Relaxed surfaces of YCu6Pd4Au2 (Immm)

Miller indices refer to the conventional cell with roughly a = 5.0 Å, b = 8.8 Å, c = 8.8 Å. A slab's termination, or an adsorbate's site, needn't be the most stable one. Unless it was free, the lattice is the bulk crystal's, which may come from another functional.

A (110) slab (6 Au, 18 Cu, 12 Pd and 3 Y atoms), relaxed in r2SCAN with the first 13 atoms held:
39
Lattice="6.6391 0 0 -0.8229 6.5879 0 0 0 27.0494" pbc="T T F"
Cu 3.2 0.106 12.005
Pd 0.793 1.139 12.005
Y 2.788 3.4 12.005
Cu 6.108 3.4 12.005
Pd 4.784 5.66 12.005
Au 0.731 5.216 13.322
Pd 4.686 1.725 13.498
Cu 2.237 0.956 14.183
Cu 0.444 2.685 14.183
Cu 5.145 4.25 14.183
Cu 3.207 5.815 14.183
Pd 6.427 0.187 14.868
Au 2.92 3.284 15.044
Cu 1.277 1.705 7.64
Cu 4.283 5.109 7.64
Y 4.721 1.693 7.812
Pd -0.043 4.007 7.819
Pd 1.835 6.134 7.819
Au 2.609 3.558 8.775
Pd 6.632 0.007 9.005
Cu 2.375 1.061 9.847
Cu 0.437 2.555 9.84
Cu 5.058 4.1 9.847
Cu 3.336 5.838 9.84
Pd 0.873 5.09 10.508
Au 4.875 1.558 10.712
Pd 3.705 0.77 16.334
Pd 5.511 2.816 16.334
Y 0.863 5.099 16.312
Cu 1.269 1.777 16.362
Cu 4.21 5.109 16.362
Au 6.379 0.23 17.816
Pd 2.725 3.455 17.859
Cu 2.173 0.969 18.506
Cu 0.345 2.682 18.505
Cu 5.124 4.312 18.506
Cu 3.198 5.913 18.505
Pd 4.553 1.841 18.873
Au 0.854 5.107 19.18

A (011) slab (8 Au, 24 Cu, 16 Pd and 4 Y atoms), relaxed in r2SCAN:
52
Lattice="5.0564 0 0 0 12.2778 0 0 0 27.5741" pbc="T T F"
Cu 1.19 12.086 7.808
Cu 3.867 12.086 7.808
Pd 0 1.923 8.639
Pd 0 9.819 8.632
Pd 2.528 3.677 8.686
Pd 2.528 7.955 8.765
Cu 2.528 1.183 9.277
Au 0 4.701 9.302
Cu 0 7.265 9.258
Au 2.528 10.715 9.445
Cu 1.251 2.816 10.715
Cu 3.805 2.816 10.715
Y 2.528 5.795 10.688
Cu 1.252 8.888 10.743
Cu 3.805 8.888 10.743
Y 0 11.965 10.663
Au 2.528 0.892 11.92
Au 0 6.995 11.948
Cu 0 4.352 12.186
Cu 2.528 10.488 12.163
Pd 0 1.768 12.797
Pd 2.528 3.683 12.827
Pd 2.528 7.879 12.832
Pd 0 9.816 12.827
Cu 1.265 5.752 13.803
Cu 3.792 5.752 13.803
Cu 1.265 11.908 13.771
Cu 3.792 11.908 13.771
Pd 2.528 1.7 14.747
Pd 0 7.845 14.747
Pd 2.528 9.781 14.742
Pd 0 3.615 14.777
Cu 0 1.031 15.388
Cu 2.528 7.173 15.411
Au 0 10.665 15.626
Au 2.528 4.49 15.654
Cu 1.252 8.772 16.831
Cu 3.805 8.772 16.831
Cu 1.251 2.567 16.86
Cu 3.805 2.567 16.86
Y 0 5.696 16.911
Y 2.528 11.866 16.886
Au 2.528 6.945 18.129
Au 0 0.681 18.272
Cu 2.528 4.199 18.297
Cu 0 10.396 18.316
Pd 2.528 9.706 18.809
Pd 2.528 1.706 18.889
Pd 0 3.459 18.935
Pd 0 7.842 18.942
Cu 1.19 5.575 19.767
Cu 3.867 5.575 19.767

A (010) slab (6 Au, 18 Cu, 12 Pd and 3 Y atoms), relaxed in r2SCAN with the first 13 atoms held:
39
Lattice="5.0564 0 0 0 8.788 0 0 0 26.8126" pbc="T T F"
Pd 2.528 1.379 11.937
Cu 0 2.306 11.937
Y 2.528 4.394 11.937
Cu 0 6.482 11.937
Pd 2.528 7.409 11.937
Pd 0 0 13.286
Au 0 4.394 13.632
Cu 1.264 2.197 14.081
Cu 3.792 2.197 14.081
Cu 1.264 6.591 14.081
Cu 3.792 6.591 14.081
Au 2.528 0 14.53
Pd 2.528 4.394 14.876
Cu 2.528 2.078 7.661
Pd 0 2.934 7.732
Pd 0 5.854 7.732
Cu 2.528 6.71 7.661
Y 0 0 7.802
Pd 2.528 4.394 8.762
Au 2.528 0 9.292
Cu 1.281 2.209 9.802
Cu 3.775 2.209 9.802
Cu 1.281 6.579 9.802
Cu 3.775 6.579 9.802
Au 0 4.394 10.241
Pd 0 0 10.593
Y 0 0 16.22
Cu 2.528 2.09 16.236
Pd 0 3.004 16.192
Pd 0 5.784 16.192
Cu 2.528 6.698 16.236
Pd 2.528 4.394 17.604
Au 2.528 0 18.023
Cu 1.254 2.188 18.358
Cu 3.803 2.188 18.358
Cu 1.254 6.6 18.358
Cu 3.803 6.6 18.358
Au 0 4.394 18.655
Pd 0 0 18.976

A (100) slab (10 Au, 30 Cu, 20 Pd and 5 Y atoms), relaxed in r2SCAN:
65
Lattice="8.5741 0 0 0 8.788 0 0 0 27.941" pbc="T T F"
Cu 6.284 2.364 7.833
Cu 6.284 6.424 7.833
Au 6.935 0 8.724
Au 1.608 0 8.858
Cu 8.562 2.093 8.905
Cu 8.562 6.695 8.905
Y 4.248 4.394 8.986
Pd 7.199 4.394 8.986
Pd 4.302 1.356 9.11
Pd 1.301 4.394 9.129
Pd 4.302 7.432 9.11
Cu 2.142 2.187 10.133
Cu 2.142 6.601 10.133
Cu 6.473 2.145 10.219
Cu 6.473 6.643 10.219
Y 0.017 0 11.371
Pd 2.946 0 11.388
Pd 5.653 0 11.468
Cu 4.299 2.317 11.494
Pd 0.026 3.018 11.451
Au 2.632 4.394 11.486
Au 5.967 4.394 11.464
Pd 0.026 5.77 11.451
Cu 4.299 6.471 11.494
Cu 2.154 2.18 12.701
Cu 6.46 2.194 12.716
Cu 2.154 6.608 12.701
Cu 6.46 6.594 12.716
Au 1.703 0 13.971
Au 6.952 0 13.971
Pd 4.304 1.368 13.971
Cu 0.027 2.095 13.971
Pd 1.372 4.394 13.971
Y 4.319 4.394 13.971
Pd 7.261 4.394 13.971
Cu 0.027 6.693 13.971
Pd 4.304 7.42 13.971
Cu 2.154 2.18 15.24
Cu 6.46 2.194 15.225
Cu 2.154 6.608 15.24
Cu 6.46 6.594 15.225
Cu 4.299 2.317 16.447
Cu 4.299 6.471 16.447
Pd 5.653 0 16.473
Pd 0.026 3.018 16.49
Au 2.632 4.394 16.455
Au 5.967 4.394 16.477
Pd 0.026 5.77 16.49
Y 0.017 0 16.57
Pd 2.946 0 16.553
Cu 6.473 2.145 17.722
Cu 6.473 6.643 17.722
Cu 2.142 2.187 17.808
Cu 2.142 6.601 17.808
Pd 4.302 1.356 18.831
Pd 1.301 4.394 18.812
Pd 4.302 7.432 18.831
Cu 8.562 2.093 19.036
Y 4.248 4.394 18.955
Pd 7.199 4.394 18.955
Cu 8.562 6.695 19.036
Au 1.608 0 19.083
Au 6.935 0 19.217
Cu 6.284 2.364 20.108
Cu 6.284 6.424 20.108
